Computed properties of Ba2SF2 (P-3m1)

Ba2SF2 was modelled from Sr2SF2 (P-3m1; itself a constructed crystal) by replacing Sr by Ba.

VASP relaxed the cell in r2SCAN, with PBE PAW potentials (F, S, Ba_sv_GW), a 520 eV cutoff, Gaussian smearing of 0.02 eV. That geometry also served for the hybrid HSE06 (Quantum ESPRESSO).

Computing times, on virtual CPUs of a shared Intel Xeon server
Method | k-points | One run
r2SCAN (VASP) | 8×8×4 | not given
GLLB-SC (GPAW) | 8×8×4 | 2.9 min on 2 CPUs
TASK (VASP) | 8×8×4 | not given
HSE06 (Quantum ESPRESSO) | 4×4×2 | not given
DD-r2SCANH (VASP) | 4×4×2 | not given
HSE06+BSE (VASP) | 8×8×4 | not given
One run is the wall time to compute the 5-atom cell from scratch, at fixed geometry with those k-points, plus any analysis of its bands, orbitals and charges, which differs between methods. One run of DD-r2SCANH (VASP) leaves out the run for its permittivity. The time of a method with +BSE in its name includes its semilocal bands and screening, but not the run whose gap it borrows.

The formation energy's elemental references include the S8 molecule. For the thermal conductivity, force constants were fitted to randomly displaced supercells, with k-meshes of their own, for the phonons' Boltzmann equation with three-phonon, four-phonon and isotope scattering. The crystal is perfect, ordered and at its 0 K volume, and conduction and scattering by electrons are left out. With r2SCAN or PBEsol, half of about 90 measured crystals came within a fifth and nine in ten within a factor of 2, not counting the softest and most anharmonic, for which no value is given. Where no program gave Born charges under r2SCAN, PBEsol's were used, which in eleven tests changed a value by up to 4%. A learned potential lacks long-range dipole forces, and is typically 10 to 25% from DFT.

The crystal is trigonal (P-3m1). Its primitive cell in extended XYZ format, in Å:
5
Lattice="4.433 0 0 -2.2165 3.8391 0 0 0 7.3291" pbc="T T T"
F 0 2.559 4.546
F 2.217 1.28 2.783
S 0 0 0
Ba 0 2.559 1.88
Ba 2.217 1.28 5.45

Property | r2SCAN | HSE06
Band gap (eV) | 3.72 | 4.41
Formation energy (eV/atom) | −3.485 | n/a
Volume per atom (Å³) | 24.95 | n/a
Mean lattice thermal conductivity at 300 K (W/(m K)) | 4.97 | n/a

In r2SCAN the gap is indirect; the valence edge is mainly S p; the conduction edge is mainly Ba d. GLLB-SC in the program GPAW disagrees on the band gap, giving 6.54 eV. The machine-learned potential PET-MAD-S 1.6+D3(BJ) disagrees on the mean lattice thermal conductivity at 300 K, giving 7.14 W/(m K). Excitons were added by the Bethe-Salpeter equation (HSE06+BSE, in VASP), on PBEsol bands moved rigidly to the gap of HSE06. In tests, such excitons' binding energies lay up to 35% above those of published calculations. The ions are held still. In a polar crystal their screening weakens the real binding, at times severalfold if it is well under 1 eV. The equation's k-mesh and limited bands can put its refractive index 5% off, or 10% near the absorption edge. HSE06's gap is often 1 to 3 eV too narrow in a wide-gap crystal, and about 1 eV in a thin film, which puts the excitons too low by as much, and an index up to 15% too high. In HSE06+BSE, the lowest direct exciton's binding energy is 0.85 eV, the lowest bright exciton's energy is 3.72 eV and the mean refractive index at 589 nm is 2.00. The binding energy counts from the smallest direct gap, and that exciton is bright.

At 0 K, r2SCAN finds no imaginary vibration at the zone centre.